Relaxed surfaces of Ag2SiTeS2 (Imm2)

Miller indices refer to the conventional cell with roughly a = 4.1 Å, b = 11.8 Å, c = 6.0 Å. A slab's termination, or an adsorbate's site, needn't be the most stable one. Unless it was free, the lattice is the bulk crystal's, which may come from another functional.

A (010) slab (6 Ag, 6 S, 3 Si and 3 Te atoms), relaxed in r2SCAN+rVV10:
18
Lattice="4.0095 0 0 0 6.1029 0 0 0 30.3352" pbc="T T F"
S 2.005 4.503 7.383
Ag 0 5.864 7.896
Si 2.005 3.573 9.233
Te 0 1.962 9.383
S 2.005 4.622 11.059
Ag 0 6.097 11.398
Ag 2.005 3.092 13.067
S 0 1.566 13.369
Si 0 0.499 15.168
Te 2.005 4.958 15.168
S 0 1.566 16.966
Ag 2.005 3.092 17.268
Ag 0 6.097 18.937
S 2.005 4.622 19.276
Te 0 1.962 20.952
Si 2.005 3.573 21.102
Ag 0 5.864 22.439
S 2.005 4.503 22.953

A (011) slab (12 Ag, 12 S, 6 Si and 6 Te atoms), relaxed in r2SCAN+rVV10 with the first 16 atoms held:
36
Lattice="6.9256 0 0 -2.3213 7.6757 0 0 0 30.6536" pbc="T T F"
Ag 5.918 1.79 12.618
Ag 4.758 5.628 12.618
Te 1.59 2.575 13.327
Te 0.429 6.413 13.327
Si 2.893 0.875 14.783
Si 1.733 4.713 14.783
S 4.893 1.48 14.901
S 3.732 5.317 14.901
Ag 5.221 3.673 16.119
Ag 4.06 7.511 16.119
S 1.833 0.554 16.559
S 0.673 4.392 16.559
Ag 1.682 2.603 18.036
Ag 0.521 6.441 18.036
Te 4.279 3.388 18.744
Te 3.118 7.226 18.744
Te 5.989 1.745 7.842
Te 4.747 5.655 7.922
Ag 3.592 1.228 8.754
S 1.218 4.431 9.11
Si -0.812 3.954 9.26
Si -2.255 7.641 9.502
S 1.883 0.671 10.292
Ag 1.243 6.441 10.466
Ag 2.684 3.347 10.778
S 5.148 3.633 11.121
S 3.472 7.341 11.212
Si 5.537 1.708 20.231
Si 4.38 5.481 20.23
S 0.619 2.275 20.359
S -0.547 6.123 20.352
Ag 2.412 0.704 21.113
Ag 1.23 4.584 21.101
S 4.479 1.678 22.066
S 3.49 4.922 22.067
Ag 2.714 7.105 22.376

A (100) slab (12 Ag, 12 S, 6 Si and 6 Te atoms), relaxed in r2SCAN+rVV10:
36
Lattice="6.1029 0 0 0 11.7701 0 0 0 24.4238" pbc="T T F"
S 1.455 1.766 6.946
S 1.455 10.004 6.946
Te 2.006 5.885 6.991
Si 0.779 0 7.696
Ag 0.46 3.888 7.988
Ag 0.46 7.882 7.988
Si 3.397 5.885 9.028
Ag 2.738 2.08 9.099
Ag 2.738 9.69 9.099
S 4.412 4.019 9.167
S 4.412 7.751 9.167
Te 4.919 0 9.292
Ag 6.083 3.782 11.048
Ag 6.083 7.988 11.048
Te 1.83 5.885 11.12
Si 0.421 0 11.337
S 1.537 1.779 11.292
S 1.537 9.991 11.292
S 4.588 4.106 13.132
Si 3.472 5.885 13.086
S 4.588 7.664 13.132
Te 4.882 0 13.304
Ag 3.032 2.103 13.375
Ag 3.032 9.667 13.375
Te 1.867 5.885 15.132
S 1.361 1.866 15.256
Ag 5.79 3.805 15.325
Ag 5.79 7.965 15.325
S 1.361 9.904 15.256
Si 0.346 0 15.396
Ag 3.511 1.997 16.435
Ag 3.511 9.774 16.435
Si 3.831 5.885 16.728
Te 5.057 0 17.433
S 4.506 4.119 17.478
S 4.506 7.651 17.478

A (121) slab (10 Ag, 10 S, 5 Si and 5 Te atoms), relaxed in r2SCAN+rVV10 with the first 10 atoms held:
30
Lattice="6.9256 0 0 1.5283 7.1404 0 0 0 28.0884" pbc="T T F"
S 6.621 1.009 11.893
Ag 2.072 1.811 12.152
S 2.401 4.164 13.024
Si 4.4 4.647 13.406
Te 3.015 0.005 14.079
Ag 5.612 1.054 14.213
S 5.46 3.509 14.805
Ag 7.837 4.311 15.064
S 8.166 6.664 15.936
Si 1.711 0.007 16.318
S 6.673 5.893 7.03
Te 6.704 2.164 8.173
Si 8.104 6.763 8.151
S 2.778 5.724 8.953
Ag 5.354 6.534 9.017
Ag 2.075 3.335 9.219
S 3.596 1.584 10.14
Si 5.581 2.185 10.519
Te 5.736 4.651 11.152
Ag 1.48 5.684 11.216
Te 1.822 2.491 16.991
Ag 4.399 3.55 17.203
S 4.345 6.012 17.681
Ag 6.885 6.405 18.187
S 5.566 1.837 18.607
Si 0.539 2.476 19.328
Ag 2.579 6.086 19.457
Ag 3.643 1.633 19.966
Te 7.358 4.749 20.305
S 1.428 1.16 20.696
